Relaxed point defects in Cu2CdSnSe3S (Cm)

Each is one defect in a periodic cell, named by the atoms that it adds and removes. Nearby atoms may have rearranged, and its site needn't be the most stable one. Unless it was free, the lattice is the bulk crystal's, which may come from another functional.

One interstitial H atom (Cd6Cu12HS6Se18Sn6, charge +1), loosely relaxed in r2SCAN:
49
Lattice="4.052 -8.1832 -5.6634 4.1202 -8.1832 5.6595 -8.1722 -8.1832 0.0039" pbc="T T T"
H -4.259 -15.486 -4.943
S -0.083 -12.264 -4.46
S 4.014 -8.471 -4.265
Sn -2 -12.253 -2.909
Cd 1.969 -12.301 -2.937
Cd -1.937 -16.343 -2.836
Sn 1.909 -8.202 -2.802
Se -2.022 -18.474 -1.285
Se 2.039 -18.374 -1.298
Se 2.063 -14.373 -1.292
Se 6.113 -14.279 -1.342
Se -2.049 -14.241 -1.289
Se -2.021 -10.259 -1.3
Se -6.114 -10.171 -1.298
Se 2.038 -10.227 -1.276
Se 2.075 -6.164 -1.282
Se -2 -6.107 -1.314
Cu 0.087 -22.046 -0.528
Cu 4.077 -18.536 -0.04
Cu -0.002 -18.296 0.038
Cu -0.004 -14.44 -0.034
Cu -4.09 -14.205 0.049
Cu 4.075 -14.211 0.038
Cu -4.077 -10.36 -0.029
Cu 4.086 -10.357 -0.03
Cu -0.011 -10.131 0.039
Cu 0.016 -6.282 -0.02
Cu -0.007 -2.04 -0.044
Cu -3.983 -6.03 0.099
Se -4.009 -16.388 1.122
Se 4.149 -16.386 1.11
Se 0.074 -12.3 1.136
Se -3.977 -8.217 1.142
Se 0.056 -4.143 1.147
Se 0.05 -20.432 1.204
S -0.071 -16.358 1.192
S -4.146 -12.27 1.207
S 4.016 -12.274 1.2
S -0.048 -8.197 1.21
Sn -2 -16.37 2.727
Cd 1.985 -16.367 2.698
Sn -6.086 -12.253 2.725
Cd -2.066 -12.258 2.703
Sn 2.083 -12.287 2.746
Cd 6.04 -12.262 2.74
Cd 2.032 -8.203 2.688
Sn -1.963 -8.187 2.762
Se -1.852 -14.363 4.347
Se 2.08 -10.274 4.341

One interstitial H atom (Cd6Cu12HS6Se18Sn6, charge -1), loosely relaxed in r2SCAN:
49
Lattice="4.052 -8.1832 -5.6634 4.1202 -8.1832 5.6595 -8.1722 -8.1832 0.0039" pbc="T T T"
S -0.18 -12.265 -4.481
S 3.962 -8.158 -4.424
Cd 1.93 -12.156 -3.066
Cd -2.123 -16.36 -2.938
Sn -2.09 -12.26 -2.915
Sn 2.065 -8.162 -2.867
Cd -2.034 -8.171 -2.811
Se 2.1 -18.477 -1.504
Se 2.155 -14.273 -1.497
Se -2.061 -18.435 -1.281
Se -2.074 -14.274 -1.293
Se 6.084 -14.264 -1.307
Se -2.092 -10.294 -1.25
Se 2.038 -10.194 -1.303
Se 2.044 -6.146 -1.304
Se -2.099 -6.045 -1.259
Se -6.277 -10.155 -1.243
Cu 0.069 -14.344 -0.25
Cu 4.032 -18.521 -0.052
Cu 0.051 -18.4 -0.131
Cu -0.094 -22.606 0.024
Cu 4.06 -14.218 0.034
Cu -4.223 -10.364 -0.042
Cu -0.022 -10.133 0.026
Cu -0.016 -6.259 -0.039
Cu -4.228 -6.024 -0.02
H 1.812 -16.341 0.061
Cu -4.118 -14.254 0.085
Cu 4.071 -10.317 0.054
Cu -0.097 -1.896 0.079
S 0.623 -16.363 0.754
Se 0.068 -12.324 1.094
Se -4.076 -8.197 1.1
Se 0.062 -4.104 1.127
Se -0.01 -20.437 1.172
Se 4.195 -16.39 1.176
S -4.193 -12.28 1.201
S 3.994 -12.285 1.212
S -0.088 -8.186 1.173
Se 4.095 -8.198 1.221
Sn -1.778 -16.404 2.634
Cd -2.093 -12.468 2.651
Sn 2.057 -12.257 2.739
Sn -2.034 -8.19 2.672
Cd 1.972 -8.165 2.709
Sn -6.108 -12.258 2.759
Cd 6.032 -12.184 2.786
Se -2.142 -14.406 4.381
Se 2.044 -10.257 4.36

One interstitial H atom (Cd6Cu12HS6Se18Sn6, charge -3), loosely relaxed in r2SCAN:
49
Lattice="4.052 -8.1832 -5.6634 4.1202 -8.1832 5.6595 -8.1722 -8.1832 0.0039" pbc="T T T"
S -0.064 -12.255 -4.608
S 4.01 -8.167 -4.441
Cd 1.953 -12.149 -3.127
Cd -2.123 -16.362 -2.887
Sn -2.008 -12.375 -2.885
Sn 2.099 -8.155 -2.889
Cd -1.99 -8.214 -2.801
Se 2.076 -18.482 -1.532
Se 2.129 -14.239 -1.498
Se 6.047 -14.333 -1.255
Se 2.032 -10.196 -1.321
Se -6.256 -10.139 -1.292
Se -2.101 -6.103 -1.282
Se 2.036 -6.143 -1.299
Se -2.079 -18.358 -1.194
Se -2.134 -10.26 -1.239
Se -2.106 -14.448 -1.12
Cu 0.072 -14.336 -0.202
Cu 3.998 -18.503 -0.087
Cu 0.059 -18.391 -0.111
Cu -0.088 -22.597 0.022
Cu 4.025 -14.193 0.04
Cu -4.226 -10.344 -0.032
Cu -0.053 -10.109 -0.021
Cu -0.023 -6.218 -0.024
Cu -4.23 -6.036 -0.049
Cu -0.072 -1.886 0.024
H 1.883 -16.347 0.096
Cu 4.051 -10.312 0.07
Cu -4.156 -14.28 0.157
S 0.683 -16.364 0.751
Se -0.033 -20.434 1.146
S -4.157 -12.271 1.149
Se 0.077 -12.283 1.082
Se -4.125 -8.174 1.103
Se 0.083 -4.069 1.11
Se 4.204 -16.386 1.162
S 4.015 -12.278 1.209
S -0.096 -8.169 1.155
Se 3.986 -8.224 1.282
Sn -1.822 -16.39 2.555
Cd -2.089 -12.469 2.604
Sn -2.053 -8.169 2.656
Sn 2.069 -12.259 2.763
Sn -6.067 -12.246 2.821
Cd 6.073 -12.192 2.754
Cd 1.883 -8.164 2.768
Se -2.152 -14.409 4.347
Se 2.026 -10.238 4.38

One interstitial H atom (Cd6Cu12HS6Se18Sn6, atomic moments summing to 0.7 μB), loosely relaxed in r2SCAN:
49
Lattice="4.052 -8.1832 -5.6634 4.1202 -8.1832 5.6595 -8.1722 -8.1832 0.0039" pbc="T T T"
H -4.104 -15.512 -5.004
S -0.091 -12.258 -4.466
S 4.2 -8.534 -4.377
Sn -1.998 -12.26 -2.908
Cd 1.942 -12.233 -2.897
Sn 1.96 -8.138 -2.853
Cd -1.931 -16.341 -2.847
Se -6.07 -10.204 -1.365
Se -2.027 -18.466 -1.278
Se 2.015 -18.402 -1.307
Se 2.06 -14.353 -1.315
Se 6.092 -14.271 -1.338
Se -2.055 -14.248 -1.277
Se -2.017 -10.261 -1.3
Se -2.016 -6.109 -1.295
Se 2.007 -10.213 -1.238
Se 2.025 -6.089 -1.161
Cu 0.069 -22.005 -0.526
Cu 0.033 -2.083 -0.14
Cu 4.076 -18.532 -0.04
Cu 0.003 -14.443 -0.043
Cu -4.075 -10.354 -0.032
Cu 4.072 -10.354 -0.044
Cu -0.008 -18.294 0.05
Cu -4.096 -14.196 0.055
Cu 4.071 -14.221 0.057
Cu -0.016 -10.137 0.052
Cu -0.021 -6.27 0.052
Cu -3.993 -6.032 0.103
Se -4.022 -16.384 1.114
Se 4.025 -16.4 1.078
Se 0.046 -20.429 1.211
S -0.084 -16.351 1.198
S -4.142 -12.253 1.224
Se 0.065 -12.321 1.154
S 4.026 -12.275 1.201
Se -3.951 -8.216 1.15
S -0.057 -8.208 1.23
Se 0.021 -4.111 1.176
Sn -2.016 -16.373 2.717
Cd 1.983 -16.367 2.703
Cd -2.064 -12.275 2.711
Sn 2.096 -12.301 2.738
Sn -6.098 -12.242 2.723
Cd 2.034 -8.202 2.692
Cd 6.042 -12.341 2.756
Sn -1.962 -8.197 2.783
Se -1.874 -14.371 4.345
Se 2.075 -10.281 4.334

One interstitial Na atom (Cd6Cu12NaS6Se18Sn6, charge +1), relaxed in r2SCAN:
49
Lattice="4.052 -8.1832 -5.6634 4.1202 -8.1832 5.6595 -8.1722 -8.1832 0.0039" pbc="T T T"
S -0.121 -12.271 -4.444
S 3.988 -8.19 -4.375
Cd -2.089 -16.36 -2.875
Sn -2.035 -12.272 -2.887
Cd 1.942 -12.246 -2.936
Sn 2.02 -8.178 -2.862
Se -2.061 -18.457 -1.263
Se 2.087 -18.379 -1.346
Se 2.092 -14.351 -1.336
Se -2.057 -14.269 -1.269
Se 6.128 -14.296 -1.304
Se -2.088 -10.263 -1.301
Se 2.052 -10.189 -1.271
Se -6.152 -10.147 -1.305
Se 2.072 -6.171 -1.277
Se -2.097 -6.069 -1.302
Cu 0.034 -18.285 -0.099
Cu 0.04 -14.409 -0.076
Cu -0.029 -6.27 -0.096
Cu 4.083 -18.529 0.017
Cu 4.09 -14.214 0.026
Cu -4.14 -10.355 0.01
Cu -0.037 -10.18 -0.043
Cu -4.147 -6.016 0.024
Cu -4.088 -14.242 0.086
Cu 4.068 -10.322 0.071
Cu -0.002 -22.5 0.232
Cu -0.049 -2.065 0.234
S 0.091 -16.355 1.089
Se 4.174 -16.379 1.146
Se 0.059 -12.297 1.134
Se -4.08 -8.193 1.137
S -0.228 -8.208 1.077
Se 0.051 -20.369 1.199
S -4.164 -12.277 1.218
S 4.014 -12.285 1.216
Se 0.068 -4.203 1.19
Se -4.002 -16.379 1.252
Sn -1.761 -16.362 2.637
Cd 1.702 -8.161 2.594
Cd 2.076 -16.351 2.749
Cd -2.086 -12.288 2.705
Sn 2.072 -12.271 2.728
Sn -2.078 -8.178 2.732
Sn -6.069 -12.263 2.774
Cd 6.057 -12.267 2.757
Na 4.004 -8.185 4.2
Se -2.026 -14.38 4.344
Se 2.062 -10.245 4.339

One interstitial Na atom (Cd6Cu12NaS6Se18Sn6, charge -1), loosely relaxed in r2SCAN:
49
Lattice="4.052 -8.1832 -5.6634 4.1202 -8.1832 5.6595 -8.1722 -8.1832 0.0039" pbc="T T T"
S -0.151 -12.244 -4.445
S 3.941 -8.17 -4.351
Cd 1.905 -12.194 -2.955
Cd -2.116 -16.361 -2.884
Sn -2.085 -12.239 -2.905
Sn 2.001 -8.167 -2.822
Se 2.133 -18.463 -1.427
Se 2.157 -14.291 -1.41
Se -2.062 -18.461 -1.267
Se 6.15 -14.32 -1.312
Se -2.078 -14.247 -1.285
Se -2.117 -10.234 -1.3
Se 2.028 -10.197 -1.259
Se 2.036 -6.159 -1.25
Se -2.123 -6.075 -1.305
Se -6.281 -10.298 -1.067
Cu 0.069 -18.327 -0.151
Cu 0.056 -14.313 -0.187
Cu -0.066 -6.284 -0.081
Cu 4.087 -18.503 0
Cu 4.117 -14.211 0.009
Cu -4.163 -10.362 0.029
Cu -0.069 -10.152 -0.023
Cu -4.173 -6.012 0.029
Cu -4.102 -14.265 0.107
Cu 4.077 -10.304 0.096
Cu -0.013 -22.48 0.262
Cu -0.094 -2.049 0.321
S 0.401 -16.305 0.751
Se 0.054 -12.287 1.113
S -0.243 -8.203 1.116
Se -0.045 -20.322 1.244
Se 4.189 -16.369 1.156
S -4.156 -12.3 1.239
S 4.006 -12.287 1.212
Se -4.083 -8.19 1.153
Se 0.021 -4.234 1.233
Se -4.028 -16.38 1.269
Cd 1.793 -8.17 2.513
Sn -1.466 -16.49 2.62
Cd 2.014 -16.34 2.675
Cd -2.078 -12.43 2.717
Sn 2.059 -12.258 2.734
Sn -6.082 -12.28 2.774
Sn -2.086 -8.187 2.772
Cd 5.983 -12.206 2.854
Na -4.017 -16.384 4.148
Se 2.068 -10.227 4.341
Se -2.095 -14.341 4.455

One interstitial Na atom (Cd6Cu12NaS6Se18Sn6, atomic moments summing to 0.7 μB), relaxed in r2SCAN:
49
Lattice="4.052 -8.1832 -5.6634 4.1202 -8.1832 5.6595 -8.1722 -8.1832 0.0039" pbc="T T T"
S -0.133 -12.257 -4.44
S 3.96 -8.179 -4.362
Cd -2.102 -16.36 -2.884
Sn -2.061 -12.253 -2.899
Cd 1.925 -12.228 -2.939
Sn 2.011 -8.178 -2.839
Se 2.112 -18.41 -1.384
Se 2.123 -14.333 -1.37
Se -2.063 -18.46 -1.268
Se -2.07 -14.256 -1.282
Se 6.132 -14.314 -1.313
Se -2.104 -10.249 -1.305
Se 2.043 -10.195 -1.264
Se 2.06 -6.172 -1.263
Se -2.112 -6.072 -1.308
Se -6.226 -10.241 -1.17
Cu 0.054 -18.303 -0.131
Cu 0.049 -14.354 -0.136
Cu -0.047 -6.27 -0.095
Cu 4.087 -18.519 0.008
Cu 4.103 -14.215 0.019
Cu -4.153 -10.364 0.019
Cu -0.054 -10.161 -0.038
Cu -4.164 -6.011 0.023
Cu -4.093 -14.256 0.104
Cu 4.077 -10.312 0.09
Cu -0.039 -22.481 0.241
Cu -0.076 -2.062 0.277
S 0.243 -16.324 0.917
Se 0.056 -12.287 1.126
Se -4.08 -8.192 1.14
S -0.232 -8.201 1.089
Se 0 -20.341 1.222
Se 4.189 -16.377 1.151
S -4.153 -12.29 1.235
S 4.01 -12.288 1.214
Se 0.046 -4.219 1.215
Se -4.015 -16.38 1.264
Cd 1.765 -8.172 2.531
Sn -1.612 -16.416 2.649
Cd 2.051 -16.346 2.704
Cd -2.077 -12.357 2.723
Sn 2.068 -12.266 2.73
Sn -2.077 -8.183 2.739
Sn -6.07 -12.274 2.775
Cd 6.022 -12.242 2.808
Na 4.081 -8.192 4.174
Se 2.065 -10.237 4.334
Se -2.077 -14.343 4.419

One interstitial P atom (Cd6Cu12PS6Se18Sn6, charge -3), loosely relaxed in r2SCAN:
49
Lattice="4.052 -8.1832 -5.6634 4.1202 -8.1832 5.6595 -8.1722 -8.1832 0.0039" pbc="T T T"
S -0.053 -12.671 -4.482
S -3.855 -16.22 -4.423
Sn 1.954 -7.862 -3.291
Cd -1.824 -16.245 -2.984
Cd 1.956 -12.016 -3.009
Sn -1.952 -12.222 -2.931
Sn 2.508 -16.454 -2.439
Se 1.751 -18.757 -1.479
Se 6.35 -14.097 -1.454
Se 2.046 -9.954 -1.455
Se -2.048 -18.36 -1.365
Se 2 -14.105 -1.374
Se -1.949 -14.21 -1.283
Se -6.164 -10.174 -1.276
Se -1.911 -6.043 -1.326
Se -2.024 -10.31 -1.197
Se 2.091 -6.144 -1.213
Cu 3.744 -19.214 -0.301
P 4.177 -16.264 -0.276
Cu 4.159 -14.062 -0.233
Cu 4.007 -10.378 -0.178
Cu 0.184 -22.564 -0.087
Cu -4.013 -14.254 -0.059
Cu -4.101 -10.3 0.043
Cu 0.096 -10.076 -0.02
Cu -3.902 -6.407 0.001
Cu 0.045 -6.27 0.049
Cu -0.111 -18.35 0.071
Cu 0.077 -14.358 0.068
Cu -0.142 -1.761 0.089
Se -4.006 -16.429 1.046
S -4.107 -12.299 1.106
S 4.221 -12.278 1.067
Se 0.06 -4.01 1.092
Se 0.091 -20.475 1.202
S -0.185 -16.358 1.16
Se 0.328 -12.225 1.201
S 0.015 -8.196 1.257
Se -3.645 -8.337 1.372
Se 3.412 -17.427 1.47
Cd -1.93 -12.464 2.43
Sn -6.019 -12.111 2.626
Cd 2.114 -8.04 2.623
Sn -2.077 -16.416 2.734
Cd 6.102 -12.326 2.78
Sn 2.42 -11.962 2.897
Cd 1.613 -16.284 2.96
Se -1.81 -14.407 4.274
Se 1.75 -9.718 4.7

One interstitial P atom (Cd6Cu12PS6Se18Sn6, charge -1), loosely relaxed in r2SCAN:
49
Lattice="4.052 -8.1832 -5.6634 4.1202 -8.1832 5.6595 -8.1722 -8.1832 0.0039" pbc="T T T"
S -0.132 -12.239 -4.436
P -3.98 -15.895 -4.194
S 4.259 -9.837 -4.239
Sn 5.877 -11.896 -3.056
Cd 2.03 -12.146 -3.047
Sn -2.055 -12.203 -2.879
Sn 2.145 -8.051 -2.889
Cd -2.014 -16.14 -2.593
Se -6.015 -10.196 -1.466
Se 6.145 -14.021 -1.421
Se -2.141 -6.123 -1.356
Se 2.092 -18.332 -1.278
Se 2.083 -14.284 -1.349
Se -2.019 -10.172 -1.311
Se 2.046 -10.127 -1.319
Se 1.936 -6.118 -1.237
Se -1.936 -18.337 -1.127
Se -2.026 -14.013 -1.067
Cu 0.052 -2.709 -0.516
Cu 0.009 -22.589 -0.201
Cu -0.149 -6.712 -0.187
Cu 4.142 -14.151 -0.065
Cu 4.135 -18.494 0.026
Cu 0.111 -14.405 0.002
Cu 4.092 -10.283 -0.039
Cu -4.071 -10.235 -0.008
Cu 0.021 -10.212 -0.016
Cu 0.102 -18.28 0.127
Cu -4.202 -14.089 0.059
Cu -4.14 -6.003 0.065
Se -0.062 -4.629 0.985
Se 0.092 -20.482 1.128
Se -4.069 -16.293 1.125
Se 4.24 -16.303 1.12
S -0.039 -16.31 1.199
Se 0.053 -12.302 1.192
S 3.994 -12.237 1.157
S -4.27 -12.133 1.22
Se -4.072 -8.131 1.227
S -0.064 -8.379 1.29
Cd 2.074 -16.348 2.624
Cd 6.067 -12.331 2.641
Sn -2.016 -16.32 2.685
Sn 2.093 -12.252 2.737
Cd -2.185 -12.179 2.678
Sn -2.011 -8.149 2.773
Cd 2.009 -7.99 2.769
Se -1.965 -14.304 4.265
Se 2.06 -10.222 4.277

One interstitial P atom (Cd6Cu12PS6Se18Sn6, charge +1), loosely relaxed in r2SCAN:
49
Lattice="4.052 -8.1832 -5.6634 4.1202 -8.1832 5.6595 -8.1722 -8.1832 0.0039" pbc="T T T"
P 2.975 -8.187 -5.024
S -3.16 -16.377 -4.79
S -0.136 -12.272 -4.464
Sn -2.054 -12.251 -2.921
Cd 1.915 -12.257 -2.949
Sn 1.751 -8.196 -2.803
Cd -1.753 -16.323 -2.593
Se -6.074 -10.277 -1.469
Se 2.041 -18.374 -1.34
Se 2.031 -14.354 -1.333
Se 6.105 -14.211 -1.344
Se -2.073 -10.277 -1.285
Se 1.95 -10.215 -1.258
Se 1.979 -6.157 -1.271
Se -2.083 -6.095 -1.281
Se -2.095 -18.494 -1.219
Se -2.115 -14.169 -1.212
Cu 0.062 -22.66 -0.175
Cu -0.018 -14.462 -0.054
Cu 0.043 -1.89 -0.131
Cu 4.053 -18.516 -0.004
Cu 0 -18.345 -0.011
Cu 4.032 -14.275 0.039
Cu 3.982 -10.356 0.009
Cu -4.126 -10.323 -0.036
Cu -0.066 -6.212 0.009
Cu -4.12 -6.017 0.033
Cu -4.194 -14.196 0.082
Cu -0.08 -10.105 0.076
Se 0.082 -20.53 1.097
Se 0.065 -12.305 1.1
Se 4.077 -8.198 1.12
Se 0.001 -4.032 1.125
S -0.151 -16.399 1.155
Se 3.863 -16.4 1.198
S 3.974 -12.311 1.162
S -4.228 -12.232 1.186
Se -3.954 -8.187 1.155
S -0.053 -8.154 1.204
Cd 6.071 -12.39 2.596
Cd -2.108 -12.179 2.593
Sn -2.062 -16.363 2.69
Sn 2.057 -12.345 2.71
Sn -6.143 -12.194 2.714
Sn -1.951 -8.174 2.75
Cd 1.981 -8.168 2.727
Cd 1.779 -16.364 2.79
Se -1.926 -14.277 4.196
Se 2.053 -10.321 4.31

One interstitial P atom (Cd6Cu12PS6Se18Sn6, charge -2, atomic moments summing to 0.7 μB), loosely relaxed in r2SCAN:
49
Lattice="4.052 -8.1832 -5.6634 4.1202 -8.1832 5.6595 -8.1722 -8.1832 0.0039" pbc="T T T"
S -3.774 -16.333 -4.406
S -0.203 -12.347 -4.346
Sn 2.094 -8.47 -3.398
Cd 2.018 -12.435 -3.064
Cd -1.857 -16.348 -2.83
Sn -2.119 -12.383 -2.821
Cd -2.31 -7.911 -2.55
Se 2.289 -6.337 -1.679
Se 2.128 -10.312 -1.506
Se -6.014 -10.301 -1.357
Se -2.015 -18.476 -1.271
Se 2.057 -14.458 -1.344
Se -2.079 -10.343 -1.324
Se -2.099 -5.607 -1.33
Se 1.904 -18.569 -1.194
Se -2.025 -14.338 -1.163
Se 6.18 -14.25 -1.135
Cu 0.205 -5.811 -0.645
Cu 4.053 -10.386 -0.058
Cu 0.048 -10.342 -0.073
S -0.173 -7.981 -0.089
Cu 0.135 -22.669 -0.017
Cu 0.072 -14.591 0.01
Cu -4.172 -14.345 0.04
Cu 4.023 -14.313 0.072
Cu -4.037 -10.473 0.068
Cu -4.044 -6.054 0.08
Cu 0.303 -1.953 0.119
Cu 3.787 -18.492 0.25
Cu -0.093 -18.355 0.162
Se 0.111 -12.451 1.093
S 3.989 -12.319 1.123
Se 0.213 -4.18 1.131
Se 0.077 -20.538 1.158
Se -3.869 -8.26 1.156
Se 4.06 -8.292 1.241
S -0.058 -16.436 1.312
S -4.131 -12.408 1.252
Se 3.748 -16.303 1.378
P 0.177 -8.865 1.715
Cd 6.008 -12.355 2.597
Cd -1.97 -12.326 2.657
Sn -2.028 -16.432 2.763
Sn -6.028 -12.341 2.827
Sn 2.095 -11.649 2.751
Sn -1.943 -8.393 2.887
Cd 2.195 -8.354 3.216
Se -1.904 -14.413 4.332
Se 2.062 -9.889 5.409

One interstitial P atom (Cd6Cu12PS6Se18Sn6, atomic moments summing to 0.7 μB), loosely relaxed in r2SCAN:
49
Lattice="4.052 -8.1832 -5.6634 4.1202 -8.1832 5.6595 -8.1722 -8.1832 0.0039" pbc="T T T"
S -0.123 -12.26 -4.452
P -4.128 -15.765 -4.206
S 4.543 -9.588 -4.194
Cd 1.951 -12.159 -2.95
Sn -2.051 -12.252 -2.904
Sn 1.999 -7.98 -2.885
Cd -1.912 -16.289 -2.699
Se -6.018 -10.197 -1.487
Se 2.042 -10.067 -1.351
Se 2.081 -18.325 -1.319
Se 2.072 -14.297 -1.329
Se 6.12 -14.231 -1.324
Se -2.054 -10.242 -1.312
Se -2.098 -6.112 -1.34
Se -1.978 -18.475 -1.163
Se -2.053 -14.15 -1.173
Se 1.936 -6.029 -1.244
Cu 0.075 -2.554 -0.376
Cu 0.053 -22.486 -0.198
Cu 4.062 -10.302 -0.052
Cu -0.004 -10.124 -0.061
Cu -0.112 -6.477 -0.083
Cu 4.092 -18.509 0.009
Cu 0.072 -18.22 0.045
Cu 0.049 -14.376 -0.034
Cu 4.083 -14.195 0.035
Cu -4.187 -14.134 0.029
Cu -4.106 -10.308 -0.015
Cu -4.095 -6.008 0.048
Se 0.101 -20.39 1.1
Se 4.113 -16.35 1.144
Se -4.066 -16.325 1.1
Se 0.054 -12.246 1.123
S -0.076 -16.291 1.174
S -4.217 -12.212 1.223
S 3.975 -12.236 1.161
S -0.052 -8.284 1.236
Se -4.008 -8.168 1.162
Se -0.013 -4.439 1.154
Cd 6.084 -12.294 2.585
Cd 1.969 -16.379 2.68
Sn -2.032 -16.314 2.674
Sn 2.063 -12.29 2.713
Cd -2.116 -12.192 2.671
Cd 2.02 -8.144 2.732
Sn 2.006 -4.01 2.743
Sn -1.979 -8.133 2.751
Se -1.94 -14.309 4.274
Se 2.073 -10.288 4.327

One interstitial Ni atom (Cd6Cu12NiS6Se18Sn6, charge +2, atomic moments summing to 1.8 μB), relaxed in r2SCAN:
49
Lattice="4.052 -8.1832 -5.6634 4.1202 -8.1832 5.6595 -8.1722 -8.1832 0.0039" pbc="T T T"
S -0.092 -12.295 -4.455
S 4.076 -8.254 -4.528
Cd -2.066 -16.321 -2.884
Sn -2.043 -12.259 -2.941
Cd 1.967 -12.258 -2.944
Sn 2.001 -8.133 -2.689
Se 6.163 -14.286 -1.373
Se -6.085 -10.216 -1.369
Se -2.041 -18.443 -1.298
Se 2.026 -18.385 -1.335
Se 2.09 -14.361 -1.328
Se -2.032 -14.24 -1.295
Se -2.009 -10.264 -1.317
Se -2.032 -6.072 -1.297
Se 2.055 -10.218 -1.247
Se 2.049 -6.093 -1.187
Cu 0.062 -22.69 -0.086
Cu 4.073 -18.605 -0.076
Cu 0.04 -1.959 -0.1
Cu -0.001 -18.334 -0.009
Cu 0.038 -14.458 -0.049
Cu 4.137 -14.346 -0.011
Cu -4.049 -14.189 0.046
Cu 4.11 -10.396 0.025
Cu -4.065 -10.321 -0.049
Cu -0.005 -10.147 0.03
Cu -0.028 -6.229 0.047
Cu -4.087 -6.031 -0.004
Ni 6.19 -15.832 0.584
Se 0.084 -20.51 1.1
Se -4.015 -16.389 1.113
Se 0.075 -12.319 1.116
Se -4.036 -8.192 1.133
Se 0.038 -4.069 1.125
Se 4.048 -16.493 1.151
S -0.083 -16.382 1.161
S 4.035 -12.352 1.172
S -4.14 -12.234 1.185
S -0.101 -8.194 1.183
Cd 1.987 -8.199 2.634
Sn -2.011 -16.373 2.712
Cd -2.069 -12.26 2.68
Sn 2.095 -12.285 2.704
Cd 6.114 -12.317 2.661
Sn -6.091 -12.197 2.688
Sn -2.019 -8.187 2.735
Cd 1.845 -16.334 2.797
Se -1.966 -14.355 4.301
Se 2.086 -10.269 4.306

One interstitial Ni atom (Cd6Cu12NiS6Se18Sn6), loosely relaxed in r2SCAN:
49
Lattice="4.052 -8.1832 -5.6634 4.1202 -8.1832 5.6595 -8.1722 -8.1832 0.0039" pbc="T T T"
S -0.113 -12.321 -4.466
S -3.908 -16.35 -4.414
Cd 1.981 -12.247 -2.985
Sn -2.044 -12.279 -2.934
Cd -1.89 -16.371 -2.794
Sn 2.114 -8.179 -2.839
Se 1.998 -18.383 -1.352
Se 2.029 -14.342 -1.354
Se -6.135 -10.199 -1.36
Se -2.061 -18.499 -1.282
Se 6.084 -14.349 -1.271
Se -2.051 -14.241 -1.274
Se -2.026 -10.253 -1.348
Se 2.021 -10.21 -1.285
Se 2.023 -6.151 -1.279
Se -2.033 -6.056 -1.321
Cu -0.003 -22.666 -0.054
Cu -4.096 -10.332 -0.069
Cu 3.96 -18.584 0.029
Cu -0.024 -18.319 -0.005
Cu 0.007 -14.44 -0.015
Cu -4.123 -14.188 0.017
Cu 4.002 -14.235 0.04
Cu 4.05 -10.372 0.003
Cu -0.027 -10.13 0.02
Cu -0.027 -6.217 0.023
Cu -4.101 -6.038 -0.049
Cu -0.001 -1.878 -0.021
Ni 6.407 -16.365 0.402
Se 0.078 -20.494 1.106
Se -4.023 -16.378 1.107
Se 4.098 -16.411 1.103
Se 0.088 -12.294 1.124
Se -3.983 -8.194 1.11
Se 0.072 -4.051 1.123
S -0.07 -16.374 1.174
S 4.036 -12.3 1.186
S -4.141 -12.239 1.165
S -0.072 -8.179 1.172
Sn -2.009 -16.368 2.711
Cd 1.938 -16.315 2.744
Sn -6.061 -12.309 2.733
Cd -2.069 -12.267 2.656
Cd 6.112 -12.3 2.673
Sn 2.109 -12.195 2.75
Sn -1.98 -8.178 2.725
Cd 2.003 -8.182 2.658
Se -2.006 -14.349 4.297
Se 2.015 -10.164 4.442

One interstitial Ni atom (Cd6Cu12NiS6Se18Sn6, charge +1, atomic moments summing to 0.9 μB), loosely relaxed in r2SCAN:
49
Lattice="4.052 -8.1832 -5.6634 4.1202 -8.1832 5.6595 -8.1722 -8.1832 0.0039" pbc="T T T"
S -4.045 -16.421 -4.555
S -0.102 -12.315 -4.457
Cd -2.072 -16.329 -2.874
Sn -2.044 -12.264 -2.938
Cd 1.952 -12.266 -2.943
Sn 1.986 -8.135 -2.684
Se 6.169 -14.29 -1.376
Se -6.076 -10.227 -1.393
Se -2.042 -18.448 -1.289
Se 2.035 -18.383 -1.325
Se 2.101 -14.359 -1.319
Se -2.033 -14.239 -1.29
Se -2.014 -10.253 -1.332
Se -2.044 -6.068 -1.301
Se 2.054 -10.217 -1.245
Se 2.026 -6.097 -1.178
Cu 0.079 -22.686 -0.099
Cu 4.077 -18.615 -0.05
Cu 0.052 -1.939 -0.128
Cu 0.001 -18.329 -0.003
Cu 0.043 -14.446 -0.045
Cu 4.167 -14.344 0.006
Cu -4.065 -14.196 0.044
Cu 4.108 -10.413 0.029
Cu -4.067 -10.328 -0.047
Cu -0.012 -10.139 0.023
Cu -4.095 -6.055 -0.003
Cu -0.051 -6.215 0.059
Ni 6.247 -15.841 0.607
Se 0.084 -20.508 1.096
Se -4.016 -16.397 1.111
Se 0.066 -12.307 1.118
Se -4.036 -8.203 1.142
Se 0.024 -4.04 1.126
Se 4.069 -16.502 1.162
S -0.08 -16.374 1.152
S 4.024 -12.358 1.183
S -4.159 -12.243 1.181
S -0.111 -8.185 1.186
Cd 1.986 -8.201 2.626
Sn -2.006 -16.382 2.704
Sn 2.082 -12.277 2.713
Cd 6.114 -12.342 2.656
Sn -6.109 -12.197 2.691
Cd -2.089 -12.243 2.671
Sn -2.021 -8.187 2.744
Cd 1.865 -16.318 2.772
Se -1.956 -14.349 4.283
Se 2.079 -10.256 4.314
